Computed properties of RuRh5Al6 (Immm)

The starting structure is a guess, made by putting other elements into another crystal's structure, and relaxing or resizing it with learned potentials.

The geometry is from r2SCAN (our DFT code, 500 eV cutoff) under symmetry constraints. Single-point runs followed with the hybrid HSE06 (our DFT code). Values from PBEsol (our DFT code) and the machine-learned potential PET-OMat-S follow a separate relaxation.

Computing times, on virtual CPUs of a shared AMD EPYC server
Method | k-points | One run
r2SCAN (our DFT code) | 7×7×7 | 75 s on 1 CPU
r2SCAN (VASP) | 7×7×7 | not given
PBEsol (our DFT code) | 7×7×7 | 61 s on 1 CPU
MGGAC (VASP) | 7×7×7 | not given
r2SCAN+D3(BJ)-ATM (our DFT code) | 7×7×7 | 64 s on 1 CPU
HSE06 (our DFT code) | 7×7×7 | 70 s on 8 CPUs
HSE03 (our DFT code) | 7×7×7 | 65 s on 8 CPUs
PET-OMat-S | n/a | under 1 s on 1 CPU
One run is the wall time to compute the 12-atom cell from scratch, at fixed geometry with those k-points, plus any analysis of its bands, orbitals and charges, which differs between methods.

HSE06 tends to make a metal's bands too wide and its moments too large, so a GGA is often nearer to measurement. The density of states is a broadened average over interpolated bands, and can be 20% or more from the value at the Fermi level itself.

data_RuRh5Al6
_symmetry_space_group_name_H-M 'Immm'
_symmetry_Int_Tables_number 71
_cell_length_a 4.207
_cell_length_b 5.959
_cell_length_c 12.611
_cell_angle_alpha 90
_cell_angle_beta 90
_cell_angle_gamma 90
loop_
_atom_site_label
_atom_site_fract_x
_atom_site_fract_y
_atom_site_fract_z
Al1 0.5 0.2464 0
Al2 0 0.2481 0.1652
Ru1 0 0 0
Rh1 0 0.5 0
Rh2 0 0 0.3333
Rh3 0.5 0 0.1692

Formation energy (eV/atom): r2SCAN gives −1.136, PBEsol gives −1.053, PET-OMat-S gives −1.046
Volume per atom (Å³): r2SCAN gives 13.17, PBEsol gives 13.10, PET-OMat-S gives 13.47
Bulk modulus (GPa): PBEsol gives 215, PET-OMat-S gives 193
Density of states within 0.4 eV of E_F (states/eV per atom): r2SCAN gives 0.17, HSE06 gives 0.12, PBEsol gives 0.18
Shear modulus (GPa): PBEsol gives 123, PET-OMat-S gives 113
Debye temperature from elasticity (K): PBEsol gives 543, PET-OMat-S gives 522
Highest phonon at Γ (cm⁻¹): PBEsol gives 370, PET-OMat-S gives 356

It has no band gap in r2SCAN. It has none in HSE06 or HSE03 either.

At 0 K, PBEsol finds no imaginary vibration at the zone centre.